Relaxed structures: P-6m2 MoP(10-11) on C2/m HgCdO2(11-1)

5 cells of MoP(10-11) on 3 of HgCdO2(11-1), with [01-1-1] along [112]; the film is strained by +3.4% and −2.3% in the plane and +0.0% along its normal. The learned potential PET-MAD placed the film on the substrate, for up to three pairs of terminations. DFT then relaxed up to 6 Å on each side of the interface, with the rest of the substrate held and the rest of the film rigid, and the same atoms of each slab alone.

The interface (24 Cd, 24 Hg, 30 Mo, 48 O and 30 P atoms), relaxed in r2SCAN+rVV10:
156
Lattice="-0.3448 6.6349 0 -10.416 0 0 0 0 48" pbc="T T F"
O -8.573 5.25 7.072
O -5.101 5.25 7.072
O -1.629 5.25 7.072
Hg -8.377 0.54 7.444
Hg -4.905 0.54 7.444
Hg -1.433 0.54 7.444
Cd -10.296 3.952 7.571
Cd -6.824 3.952 7.571
Cd -3.352 3.952 7.571
O -8.538 2.471 7.878
O -5.066 2.471 7.878
O -1.594 2.471 7.878
O -10.288 4.143 9.844
O -6.816 4.143 9.844
O -3.344 4.143 9.844
Cd -8.555 2.713 10.24
Cd -5.083 2.713 10.24
Cd -1.611 2.713 10.24
Hg -10.462 6.043 10.314
Hg -6.99 6.043 10.314
Hg -3.518 6.043 10.314
O -10.292 1.307 10.782
O -6.82 1.307 10.782
O -3.348 1.307 10.782
O -8.553 3.066 12.516
O -5.081 3.066 12.516
O -1.609 3.066 12.516
Cd -10.287 1.651 13.079
Cd -6.815 1.651 13.079
Cd -3.343 1.651 13.079
Hg -8.723 4.968 13.079
Hg -5.252 4.968 13.079
Hg -1.779 4.968 13.079
O -8.549 0.236 13.642
O -5.077 0.236 13.642
O -1.605 0.236 13.642
O -10.28 2.072 15.348
O -6.808 2.072 15.348
O -3.336 2.072 15.348
Cd -8.542 0.657 15.912
Cd -5.07 0.657 15.912
Cd -1.598 0.657 15.912
Hg -10.451 3.974 15.912
Hg -6.979 3.974 15.912
Hg -3.507 3.974 15.912
O -10.621 5.877 16.475
O -7.149 5.877 16.475
O -3.677 5.877 16.475
O -8.536 1.078 18.181
O -5.064 1.078 18.181
O -1.592 1.078 18.181
Hg -8.706 2.981 18.744
Hg -5.234 2.981 18.744
Hg -1.762 2.981 18.744
Cd -10.615 6.298 18.744
Cd -7.143 6.298 18.744
Cd -3.67 6.298 18.744
O -8.877 4.883 19.307
O -5.405 4.883 19.307
O -1.933 4.883 19.307
O -10.263 0.085 21.013
O -6.791 0.085 21.013
O -3.319 0.085 21.013
Hg -10.433 1.987 21.577
Hg -6.961 1.987 21.577
Hg -3.489 1.987 21.577
Cd -8.87 5.305 21.577
Cd -5.398 5.305 21.577
Cd -1.926 5.305 21.577
O -10.604 3.89 22.14
O -7.132 3.89 22.14
O -3.66 3.89 22.14
O -8.871 5.614 23.86
O -5.344 5.64 23.904
O -1.983 5.751 23.883
Cd -3.626 4.263 24.325
Hg -8.723 0.864 24.379
Cd -7.108 4.248 24.362
Cd -0.261 4.307 24.362
Hg -5.128 0.884 24.535
Hg -1.832 0.983 24.558
O -8.929 2.788 24.804
O -5.28 2.831 24.984
O -2.002 2.901 25.153
O -7.094 4.512 26.59
O -0.296 4.77 26.595
Cd -8.941 3.333 26.899
Cd -5.292 3.45 27.078
Cd -1.816 3.328 27.355
Hg -3.364 0.326 27.516
Hg -0.409 6.593 27.452
Hg -6.947 6.217 27.947
O -0.138 1.942 27.986
O -3.555 4.285 28.286
O -4.989 2.174 28.85
O -9.141 3.746 28.978
Mo -10.382 2.593 30.047
Mo -6.189 1.193 30.148
Mo -4.299 3.682 30.05
Mo -8.554 5.127 30.225
Mo -2.395 6.456 30.184
P -8.594 0.927 30.361
P -2.373 2.187 30.352
P -0.56 4.981 30.419
P -4.726 6.192 30.381
P -6.688 3.604 30.451
Mo -3.876 1.3 32.196
Mo -8.108 2.598 32.207
Mo -1.931 3.913 32.164
Mo -6.149 5.269 32.191
Mo -10.388 6.628 32.202
P -10.484 2.398 32.526
P -4.298 3.706 32.547
P -2.36 6.38 32.534
P -6.239 1.068 32.567
P -8.543 5.054 32.585
Mo -7.671 0.126 34.285
Mo -1.503 1.454 34.271
Mo -5.74 2.778 34.288
Mo -9.976 4.103 34.279
Mo -3.781 5.428 34.267
P -3.877 1.231 34.626
P -8.116 2.56 34.637
P -1.933 3.88 34.618
P -6.157 5.207 34.63
P -10.404 6.54 34.627
Mo -5.296 0.276 36.364
Mo -9.531 1.603 36.364
Mo -3.35 2.93 36.364
Mo -7.586 4.257 36.364
Mo -1.405 5.584 36.364
P -7.673 0.071 36.729
P -1.492 1.399 36.729
P -5.727 2.725 36.729
P -9.963 4.052 36.729
P -3.782 5.379 36.729
Mo -2.927 0.45 38.449
Mo -7.163 1.777 38.449
Mo -0.982 3.104 38.449
Mo -5.217 4.431 38.449
Mo -9.453 5.758 38.449
P -5.317 0.259 38.82
P -9.553 1.586 38.82
P -3.372 2.913 38.82
P -7.608 4.24 38.82
P -1.427 5.567 38.82
Mo -0.59 0.651 40.442
Mo -4.825 1.978 40.442
Mo -9.061 3.305 40.442
Mo -2.88 4.632 40.442
Mo -7.115 5.959 40.442
P -2.973 0.396 40.949
P -7.208 1.723 40.949
P -1.028 3.05 40.949
P -5.263 4.377 40.949
P -9.498 5.704 40.949

The strained slab of P-6m2 MoP(10-11) alone (30 Mo and 30 P atoms), relaxed in r2SCAN+rVV10:
60
Lattice="-0.3448 6.6349 0 -10.416 0 0 0 0 24" pbc="T T F"
P -8.571 0.84 6.686
Mo -6.203 1.097 6.65
P -2.391 2.167 6.686
Mo -10.438 2.424 6.65
P -6.626 3.494 6.686
Mo -4.257 3.751 6.65
P -0.445 4.821 6.686
Mo -8.493 5.078 6.65
P -4.681 6.148 6.686
Mo -2.312 6.405 6.65
Mo -3.884 1.298 8.595
Mo -8.119 2.625 8.595
Mo -1.938 3.952 8.595
Mo -6.174 5.279 8.595
Mo -10.409 6.605 8.595
P -6.263 1.07 8.958
P -10.498 2.397 8.958
P -4.317 3.724 8.958
P -8.553 5.051 8.958
P -2.372 6.378 8.958
Mo -7.703 0.14 10.68
Mo -1.522 1.467 10.68
Mo -5.758 2.794 10.68
Mo -9.993 4.121 10.68
Mo -3.813 5.448 10.68
P -3.904 1.251 11.022
P -8.139 2.578 11.022
P -1.959 3.905 11.022
P -6.194 5.231 11.022
P -10.429 6.558 11.022
Mo -5.327 0.301 12.762
Mo -9.562 1.628 12.762
Mo -3.382 2.955 12.762
Mo -7.617 4.282 12.762
Mo -1.437 5.609 12.762
P -7.704 0.097 13.127
P -1.524 1.424 13.127
P -5.759 2.751 13.127
P -9.994 4.078 13.127
P -3.814 5.405 13.127
Mo -2.959 0.475 14.848
Mo -7.194 1.802 14.848
Mo -1.013 3.129 14.848
Mo -5.249 4.456 14.848
Mo -9.484 5.783 14.848
P -5.349 0.284 15.218
P -9.584 1.611 15.218
P -3.404 2.938 15.218
P -7.639 4.265 15.218
P -1.458 5.592 15.218
Mo -0.621 0.677 16.84
Mo -4.857 2.004 16.84
Mo -9.092 3.331 16.84
Mo -2.912 4.657 16.84
Mo -7.147 5.984 16.84
P -3.005 0.422 17.347
P -7.24 1.749 17.347
P -1.059 3.076 17.347
P -5.295 4.403 17.347
P -9.53 5.73 17.347
